Relaxed structures from a DFT study of the reaction Al(CH3)3(g) + NH2* → NH(Al(CH3)2)* + CH4(g) (exchange with a surface group; the two bonds swap partners) at a surface Ga atom on otherwise H-covered GaN(0001)

They can include metastable forms and reference structures, such as a clean host or a free molecule. Learned potentials proposed many of the starting structures, and made any amorphous part.

A slab (3 B, 9 F, 48 Ga, 19 H and 49 N atoms), relaxed in r2SCAN+rVV10 with the first 45 atoms held:
128
Lattice="11.0051 0 0 -5.5026 9.5307 0 0 0 30" pbc="T T F"
F 3.091 1.156 6
F 8.459 2.099 6
F -0.544 3.099 6
F -2.412 4.332 6
F 2.956 5.276 6
F 4.958 6.276 6
F 3.091 7.509 6
F -2.546 8.453 6
F -0.544 9.453 6
B 3.668 0 6.457
B -1.834 3.177 6.457
B 3.668 6.354 6.457
H 9.171 0 6.987
H 0.917 1.588 6.987
H 6.42 1.588 6.987
H 3.668 3.177 6.987
H 0.917 4.765 6.987
H 6.42 4.765 6.987
H -1.834 6.354 6.987
H -4.585 7.942 6.987
H 0.917 7.942 6.987
N 3.668 0 7.997
N 9.171 0 7.997
N 0.917 1.588 7.997
N 6.42 1.588 7.997
N -1.834 3.177 7.997
N 3.668 3.177 7.997
N 0.917 4.765 7.997
N 6.42 4.765 7.997
N -1.834 6.354 7.997
N 3.668 6.354 7.997
N -4.585 7.942 7.997
N 0.917 7.942 7.997
Ga 1.834 0 8.635
Ga 7.337 0 8.635
Ga -0.917 1.588 8.635
Ga 4.586 1.588 8.635
Ga 1.834 3.177 8.635
Ga 7.337 3.177 8.635
Ga -0.917 4.765 8.635
Ga 4.585 4.765 8.635
Ga -3.668 6.354 8.635
Ga 1.834 6.354 8.635
Ga -0.917 7.942 8.635
Ga 4.585 7.942 8.635
N 4.589 1.593 10.576
N 10.088 1.585 10.581
N 1.83 3.177 10.565
N 7.336 3.189 10.576
N -0.915 4.778 10.584
N 4.588 4.765 10.58
N -3.666 6.355 10.574
N 1.831 6.356 10.588
N -0.915 7.934 10.573
N 4.59 7.938 10.584
N -3.679 9.528 10.572
N 1.836 9.519 10.561
Ga 0.919 1.584 11.225
Ga 6.435 1.587 11.196
Ga -1.831 3.184 11.22
Ga 3.665 3.182 11.216
Ga 0.917 4.766 11.228
Ga 6.416 4.772 11.234
Ga -1.834 6.363 11.248
Ga 3.669 6.351 11.237
Ga -4.582 7.942 11.238
Ga 0.906 7.941 11.24
Ga -1.84 9.52 11.206
Ga 3.669 9.523 11.22
N 6.461 1.579 13.114
N -1.845 9.522 13.144
N 0.92 1.586 13.16
N -1.828 3.191 13.184
N 3.655 3.175 13.15
N 0.921 4.762 13.168
N 6.407 4.775 13.18
N 3.668 6.342 13.217
N -1.838 6.376 13.194
N -4.575 7.94 13.176
N 0.893 7.948 13.181
N 3.668 9.516 13.154
Ga 4.619 1.576 13.705
Ga 1.835 0.003 13.837
Ga 10.095 1.562 13.779
Ga 1.825 3.169 13.835
Ga 7.313 3.177 13.783
Ga 4.586 4.719 13.833
Ga -0.901 4.806 13.812
Ga 1.796 6.362 13.815
Ga 4.608 7.96 13.815
Ga 1.839 9.523 13.832
Ga -3.67 6.357 13.872
Ga -0.934 7.97 13.886
N 4.694 1.591 15.579
N 10.064 1.565 15.729
N 7.33 3.196 15.742
N 1.85 9.514 15.743
N 1.815 0.02 15.773
N 1.818 3.156 15.766
N -0.892 4.806 15.782
N 7.325 6.346 15.788
N 1.796 6.36 15.776
N 4.601 7.94 15.778
N 4.555 4.686 15.863
N -0.954 8.01 15.852
Ga -1.824 3.195 16.023
Ga 3.653 6.34 16.065
Ga 3.653 0.157 16.358
Ga 6.457 1.57 16.417
Ga 3.641 2.992 16.362
Ga 0.866 1.585 16.486
Ga 0.94 4.748 16.523
Ga 6.44 4.772 16.539
Ga -1.86 6.391 16.545
Ga -4.559 7.94 16.521
Ga 0.905 7.983 16.529
Ga 3.639 9.519 16.508
N 3.529 1.583 17.882
H 0.729 1.622 18.035
H 6.385 1.606 17.976
H 9.177 0.013 18.056
H 0.99 4.737 18.076
H 6.427 4.704 18.09
H -1.842 6.323 18.095
H -4.57 7.968 18.074
H 0.959 7.964 18.08
H 4.389 1.583 18.427
H 2.748 1.579 18.532

A molecule (1 Al, 3 C and 9 H atoms), relaxed in r2SCAN+rVV10:
13
pbc="F F F"
Al 0.006 -0.019 -0.003
C -0.007 -0.067 -1.956
H -0.002 0.954 -2.355
H 0.865 -0.568 -2.383
H -0.903 -0.545 -2.361
C 1.693 -0.061 0.979
H 2.03 0.962 1.187
H 1.603 -0.551 1.951
H 2.503 -0.546 0.43
C -1.681 0.109 0.974
H -2.063 -0.895 1.192
H -1.58 0.612 1.938
H -2.465 0.617 0.408

A slab (1 Al, 3 B, 3 C, 9 F, 48 Ga, 28 H and 49 N atoms), relaxed in r2SCAN+rVV10 with the first 45 atoms held:
141
Lattice="11.0051 0 0 -5.5026 9.5307 0 0 0 30" pbc="T T F"
F 3.091 1.156 6
F 8.459 2.099 6
F -0.544 3.099 6
F -2.412 4.332 6
F 2.956 5.276 6
F 4.958 6.276 6
F 3.091 7.509 6
F -2.546 8.453 6
F -0.544 9.453 6
B 3.668 0 6.457
B -1.834 3.177 6.457
B 3.668 6.354 6.457
H 9.171 0 6.987
H 0.917 1.588 6.987
H 6.42 1.588 6.987
H 3.668 3.177 6.987
H 0.917 4.765 6.987
H 6.42 4.765 6.987
H -1.834 6.354 6.987
H -4.585 7.942 6.987
H 0.917 7.942 6.987
N 3.668 0 7.997
N 9.171 0 7.997
N 0.917 1.588 7.997
N 6.42 1.588 7.997
N -1.834 3.177 7.997
N 3.668 3.177 7.997
N 0.917 4.765 7.997
N 6.42 4.765 7.997
N -1.834 6.354 7.997
N 3.668 6.354 7.997
N -4.585 7.942 7.997
N 0.917 7.942 7.997
Ga 1.834 0 8.635
Ga 7.337 0 8.635
Ga -0.917 1.588 8.635
Ga 4.586 1.588 8.635
Ga 1.834 3.177 8.635
Ga 7.337 3.177 8.635
Ga -0.917 4.765 8.635
Ga 4.585 4.765 8.635
Ga -3.668 6.354 8.635
Ga 1.834 6.354 8.635
Ga -0.917 7.942 8.635
Ga 4.585 7.942 8.635
N 1.83 0 10.575
N 7.334 0 10.566
N -0.913 1.585 10.58
N 4.587 1.592 10.576
N 1.836 3.175 10.568
N 7.332 3.176 10.581
N -0.916 4.771 10.581
N 4.587 4.76 10.583
N -3.667 6.355 10.566
N 1.829 6.355 10.582
N -0.915 7.938 10.574
N 4.589 7.946 10.58
Ga 9.167 0 11.22
Ga 0.922 1.584 11.229
Ga 6.415 1.586 11.229
Ga -1.833 3.178 11.22
Ga 3.67 3.171 11.231
Ga 0.918 4.763 11.221
Ga 6.422 4.769 11.222
Ga -1.833 6.36 11.232
Ga 3.668 6.355 11.221
Ga -4.58 7.945 11.23
Ga 0.91 7.945 11.23
Ga -1.834 9.53 11.223
N 9.162 -0.001 13.155
N 0.927 1.585 13.166
N 6.414 1.58 13.166
N -1.833 3.179 13.186
N 3.666 3.167 13.172
N 0.921 4.758 13.16
N 6.423 4.775 13.16
N -1.838 6.364 13.167
N 3.668 6.356 13.192
N -4.573 7.943 13.164
N 0.908 7.95 13.165
N -1.833 9.529 13.166
Ga -0.901 1.561 13.789
Ga 4.584 1.574 13.838
Ga 1.831 3.172 13.836
Ga 7.306 3.174 13.788
Ga 4.599 4.74 13.786
Ga -0.906 4.797 13.795
Ga -3.665 6.36 13.849
Ga 1.798 6.361 13.792
Ga -0.923 7.949 13.849
Ga 4.609 7.973 13.793
Ga -3.659 9.528 13.844
Ga 1.831 9.528 13.844
N 10.09 1.564 15.749
N 4.593 1.586 15.774
N 1.834 3.173 15.765
N 7.317 3.187 15.751
N 4.595 4.749 15.767
N -0.898 4.782 15.761
N -3.667 6.355 15.765
N 1.807 6.353 15.756
N -0.916 7.934 15.773
N 4.596 7.967 15.754
N -3.675 9.528 15.766
N 1.833 9.528 15.758
Ga -1.831 3.176 16.022
Ga 3.663 6.368 16.011
Ga 3.66 3.147 16.388
Ga 0.92 1.577 16.475
Ga 6.431 1.571 16.477
Ga 0.926 4.75 16.489
Ga 6.446 4.794 16.49
Ga -1.844 6.369 16.506
Ga -4.568 7.941 16.503
Ga 0.904 7.964 16.503
Ga -1.841 9.509 16.456
Ga 3.637 9.529 16.509
H 0.878 1.637 18.03
H 6.458 1.635 18.031
H 9.182 0.005 18.059
H 6.371 4.731 18.05
H 0.964 4.76 18.052
H -1.836 6.3 18.059
H 0.942 7.936 18.058
H 6.391 7.924 18.057
N 3.652 3.348 18.387
C 3.671 0.154 18.454
H 4.434 3.988 18.549
H 4.629 0.66 18.643
H 2.803 3.897 18.551
H 2.74 0.703 18.651
H -1.853 8.755 19.019
Al 3.738 2.076 19.863
H 6.229 2.693 20.199
H 1.173 2.067 20.272
C 5.475 2.123 20.746
H 5.893 1.124 20.904
C 2.08 2.045 20.88
H 2.023 1.153 21.512
H 2.039 2.905 21.558
H 5.373 2.579 21.736

A slab (1 Al, 3 B, 3 C, 9 F, 48 Ga, 28 H and 49 N atoms), relaxed in r2SCAN+rVV10 with the first 45 atoms held:
141
Lattice="11.0051 0 0 -5.5026 9.5307 0 0 0 30" pbc="T T F"
F 3.091 1.156 6
F 8.459 2.099 6
F -0.544 3.099 6
F -2.412 4.332 6
F 2.956 5.276 6
F 4.958 6.276 6
F 3.091 7.509 6
F -2.546 8.453 6
F -0.544 9.453 6
B 3.668 0 6.457
B -1.834 3.177 6.457
B 3.668 6.354 6.457
H 9.171 0 6.987
H 0.917 1.588 6.987
H 6.42 1.588 6.987
H 3.668 3.177 6.987
H 0.917 4.765 6.987
H 6.42 4.765 6.987
H -1.834 6.354 6.987
H -4.585 7.942 6.987
H 0.917 7.942 6.987
N 3.668 0 7.997
N 9.171 0 7.997
N 0.917 1.588 7.997
N 6.42 1.588 7.997
N -1.834 3.177 7.997
N 3.668 3.177 7.997
N 0.917 4.765 7.997
N 6.42 4.765 7.997
N -1.834 6.354 7.997
N 3.668 6.354 7.997
N -4.585 7.942 7.997
N 0.917 7.942 7.997
Ga 1.834 0 8.635
Ga 7.337 0 8.635
Ga -0.917 1.588 8.635
Ga 4.586 1.588 8.635
Ga 1.834 3.177 8.635
Ga 7.337 3.177 8.635
Ga -0.917 4.765 8.635
Ga 4.585 4.765 8.635
Ga -3.668 6.354 8.635
Ga 1.834 6.354 8.635
Ga -0.917 7.942 8.635
Ga 4.585 7.942 8.635
N 1.83 0 10.575
N 7.334 0 10.566
N -0.913 1.585 10.58
N 4.587 1.592 10.576
N 1.836 3.175 10.568
N 7.332 3.176 10.582
N -0.916 4.771 10.581
N 4.587 4.761 10.583
N -3.667 6.355 10.566
N 1.829 6.355 10.582
N -0.915 7.938 10.575
N 4.589 7.946 10.581
Ga 9.167 0 11.22
Ga 0.922 1.584 11.229
Ga 6.415 1.586 11.229
Ga -1.833 3.178 11.22
Ga 3.67 3.171 11.23
Ga 0.918 4.763 11.221
Ga 6.422 4.769 11.222
Ga -1.833 6.36 11.231
Ga 3.668 6.355 11.221
Ga -4.58 7.945 11.23
Ga 0.91 7.945 11.23
Ga -1.834 9.53 11.223
N 9.162 -0.001 13.155
N 0.927 1.586 13.165
N 6.415 1.58 13.166
N -1.833 3.178 13.187
N 3.666 3.166 13.172
N 0.921 4.758 13.16
N 6.423 4.775 13.161
N -1.838 6.363 13.167
N 3.668 6.356 13.192
N -4.573 7.943 13.164
N 0.908 7.951 13.165
N -1.833 9.529 13.166
Ga -0.9 1.561 13.789
Ga 4.585 1.574 13.837
Ga 1.832 3.172 13.835
Ga 7.306 3.174 13.788
Ga 4.6 4.74 13.786
Ga -0.906 4.797 13.795
Ga -3.665 6.36 13.849
Ga 1.798 6.361 13.792
Ga -0.922 7.949 13.848
Ga 4.609 7.973 13.793
Ga -3.659 9.528 13.844
Ga 1.831 9.528 13.844
N 10.091 1.564 15.75
N 4.593 1.585 15.773
N 1.834 3.173 15.764
N 7.318 3.187 15.751
N 4.595 4.749 15.766
N -0.898 4.782 15.761
N -3.667 6.355 15.766
N 1.807 6.353 15.756
N -0.916 7.933 15.772
N 4.596 7.967 15.755
N -3.675 9.528 15.765
N 1.833 9.529 15.758
Ga -1.831 3.176 16.023
Ga 3.663 6.367 16.01
Ga 3.66 3.147 16.386
Ga 0.921 1.577 16.475
Ga 6.43 1.572 16.477
Ga 0.927 4.75 16.488
Ga 6.445 4.793 16.491
Ga -1.844 6.368 16.506
Ga -4.567 7.942 16.503
Ga 0.904 7.965 16.503
Ga -1.841 9.508 16.453
Ga 3.637 9.529 16.509
H 0.882 1.639 18.03
H 6.455 1.637 18.031
H 9.18 0.006 18.06
H 6.369 4.732 18.051
H 0.966 4.758 18.052
H -1.835 6.299 18.059
H 0.942 7.936 18.057
H 6.396 7.931 18.057
N 3.651 3.344 18.386
C 3.675 0.152 18.452
H 4.427 3.992 18.547
H 2.746 0.705 18.649
H 4.636 0.655 18.633
H 2.796 3.884 18.552
H -1.85 8.754 19.017
Al 3.759 2.074 19.861
H 6.212 2.8 20.223
H 1.198 2.048 20.296
C 5.506 2.132 20.725
H 5.992 1.154 20.782
C 2.111 2.038 20.894
H 2.07 1.15 21.533
H 2.071 2.902 21.567
H 5.392 2.49 21.754

A slab (1 Al, 3 B, 2 C, 9 F, 48 Ga, 24 H and 49 N atoms), relaxed in r2SCAN+rVV10 with the first 45 atoms held:
136
Lattice="11.0051 0 0 -5.5026 9.5307 0 0 0 30" pbc="T T F"
F 3.091 1.156 6
F 8.459 2.099 6
F -0.544 3.099 6
F -2.412 4.332 6
F 2.956 5.276 6
F 4.958 6.276 6
F 3.091 7.509 6
F -2.546 8.453 6
F -0.544 9.453 6
B 3.668 0 6.457
B -1.834 3.177 6.457
B 3.668 6.354 6.457
H 9.171 0 6.987
H 0.917 1.588 6.987
H 6.42 1.588 6.987
H 3.668 3.177 6.987
H 0.917 4.765 6.987
H 6.42 4.765 6.987
H -1.834 6.354 6.987
H -4.585 7.942 6.987
H 0.917 7.942 6.987
N 3.668 0 7.997
N 9.171 0 7.997
N 0.917 1.588 7.997
N 6.42 1.588 7.997
N -1.834 3.177 7.997
N 3.668 3.177 7.997
N 0.917 4.765 7.997
N 6.42 4.765 7.997
N -1.834 6.354 7.997
N 3.668 6.354 7.997
N -4.585 7.942 7.997
N 0.917 7.942 7.997
Ga 1.834 0 8.635
Ga 7.337 0 8.635
Ga -0.917 1.588 8.635
Ga 4.586 1.588 8.635
Ga 1.834 3.177 8.635
Ga 7.337 3.177 8.635
Ga -0.917 4.765 8.635
Ga 4.585 4.765 8.635
Ga -3.668 6.354 8.635
Ga 1.834 6.354 8.635
Ga -0.917 7.942 8.635
Ga 4.585 7.942 8.635
N 1.828 -0.001 10.573
N 7.335 0 10.568
N -0.912 1.585 10.582
N 4.587 1.592 10.577
N 1.834 3.175 10.566
N 7.332 3.176 10.582
N -0.916 4.77 10.581
N 4.588 4.762 10.581
N -3.668 6.357 10.567
N 1.83 6.355 10.58
N -0.915 7.937 10.573
N 4.59 7.946 10.581
Ga 9.17 0 11.22
Ga 0.923 1.583 11.233
Ga 6.415 1.586 11.228
Ga -1.833 3.177 11.221
Ga 3.667 3.175 11.227
Ga 0.918 4.763 11.221
Ga 6.422 4.77 11.221
Ga -1.834 6.359 11.231
Ga 3.669 6.356 11.222
Ga -4.581 7.947 11.234
Ga 0.911 7.943 11.229
Ga -1.837 9.526 11.218
N 9.165 -0.001 13.158
N 0.929 1.584 13.168
N 6.414 1.58 13.17
N -1.833 3.176 13.191
N 3.661 3.173 13.164
N 0.92 4.759 13.157
N 6.426 4.773 13.16
N -1.838 6.364 13.166
N 3.669 6.357 13.188
N -4.575 7.947 13.17
N 0.909 7.948 13.165
N -1.839 9.522 13.159
Ga -0.894 1.56 13.797
Ga 4.565 1.574 13.808
Ga 1.829 3.174 13.844
Ga 7.309 3.179 13.784
Ga 4.601 4.742 13.793
Ga -0.903 4.798 13.794
Ga -3.665 6.361 13.849
Ga 1.803 6.356 13.794
Ga -0.923 7.948 13.849
Ga 4.608 7.97 13.799
Ga 1.835 9.521 13.829
Ga 1.845 -0.001 13.859
N 4.57 1.585 15.735
N 1.839 0.002 15.788
N 10.099 1.562 15.756
N 1.825 3.179 15.761
N 7.316 3.179 15.774
N -0.9 4.78 15.755
N 4.608 4.759 15.756
N -3.668 6.356 15.761
N 1.813 6.35 15.756
N -0.913 7.934 15.772
N 4.592 7.973 15.764
N 1.835 9.524 15.761
Ga -1.82 3.173 16.026
Ga 3.67 6.361 16.027
Ga 6.394 1.566 16.314
Ga 3.648 3.171 16.437
Ga 9.152 0.005 16.513
Ga 0.94 1.59 16.514
Ga 0.93 4.744 16.506
Ga 6.433 4.806 16.523
Ga -1.847 6.361 16.492
Ga -4.566 7.941 16.504
Ga 0.905 7.944 16.496
Ga -1.83 9.522 16.466
H 6.258 1.532 17.999
H -1.83 6.28 18.045
H 9.137 0.033 18.066
H 0.855 1.603 18.065
H 0.935 4.78 18.06
H 6.488 4.752 18.071
H 0.968 7.948 18.052
H 6.383 7.911 18.058
N 3.848 3.039 18.277
C -1.778 9.392 18.485
H -2.186 8.387 18.644
H 3.259 3.639 18.84
H 3.033 0.505 19.043
Al 4.866 1.811 19.017
H -0.811 9.252 19.001
C 5.49 1.596 20.835
H 6.161 0.741 20.944
H 6.035 2.484 21.163
H 4.656 1.449 21.526
